Relaxed surfaces of PtSn (P63/mmc)

Miller indices refer to the conventional cell with roughly a = 4.1 Å, c = 5.5 Å. A slab's termination, or an adsorbate's site, needn't be the most stable one. Unless it was free, the lattice is the bulk crystal's, which may come from another functional.

A (10-10) slab with CO added as an adsorbate (COPt12Sn12), relaxed in RPBE with the first 14 atoms held:
26
Lattice="4.2152 5.5433 0 -4.2152 5.5433 0 0 0 24.0146" pbc="T T F"
Sn 0 4.157 6.017
Sn 0 9.701 6.017
Pt -2.108 5.55 7.197
Pt 2.108 5.55 7.197
Pt -2.108 8.308 7.197
Pt 2.108 8.308 7.197
Sn 0 1.386 8.314
Sn 0 6.929 8.314
Sn -2.108 4.157 9.551
Sn 2.108 4.157 9.551
Pt 0 0 10.757
Pt 0 2.772 10.757
Pt 0 5.543 10.757
Pt 0 8.315 10.757
Sn -2.107 6.909 12.022
Sn 2.108 6.948 12.023
Sn 0.036 4.159 13.181
Sn -0.047 9.701 13.188
Pt 2.096 2.761 14.377
Pt 2.097 5.555 14.379
Pt -2.102 2.792 14.546
Pt -2.103 5.523 14.548
Sn -0.003 1.375 15.677
Sn -0.003 6.941 15.676
C -2.092 4.157 16.078
O -2.088 4.156 17.26

A (10-10) slab with CO added as an adsorbate (COPt12Sn12), relaxed in RPBE with the first 14 atoms held:
26
Lattice="4.2152 5.5433 0 -4.2152 5.5433 0 0 0 24.0146" pbc="T T F"
Sn 0 4.157 6.017
Sn 0 9.701 6.017
Pt -2.108 5.55 7.197
Pt 2.108 5.55 7.197
Pt -2.108 8.308 7.197
Pt 2.108 8.308 7.197
Sn 0 1.386 8.314
Sn 0 6.929 8.314
Sn -2.108 4.157 9.551
Sn 2.108 4.157 9.551
Pt 0 0 10.757
Pt 0 2.772 10.757
Pt 0 5.543 10.757
Pt 0 8.315 10.757
Sn 2.108 6.921 11.919
Sn -2.107 6.864 12.114
Sn 0.024 4.237 13.194
Sn -0.02 9.78 13.194
Pt -2.106 2.835 14.18
Pt 2.11 5.621 14.337
Pt 2.109 2.86 14.38
Pt -2.106 5.565 14.674
Sn -0.071 1.622 15.592
Sn 0.075 7.166 15.592
C -2.106 4.911 16.486
O -2.106 4.552 17.588
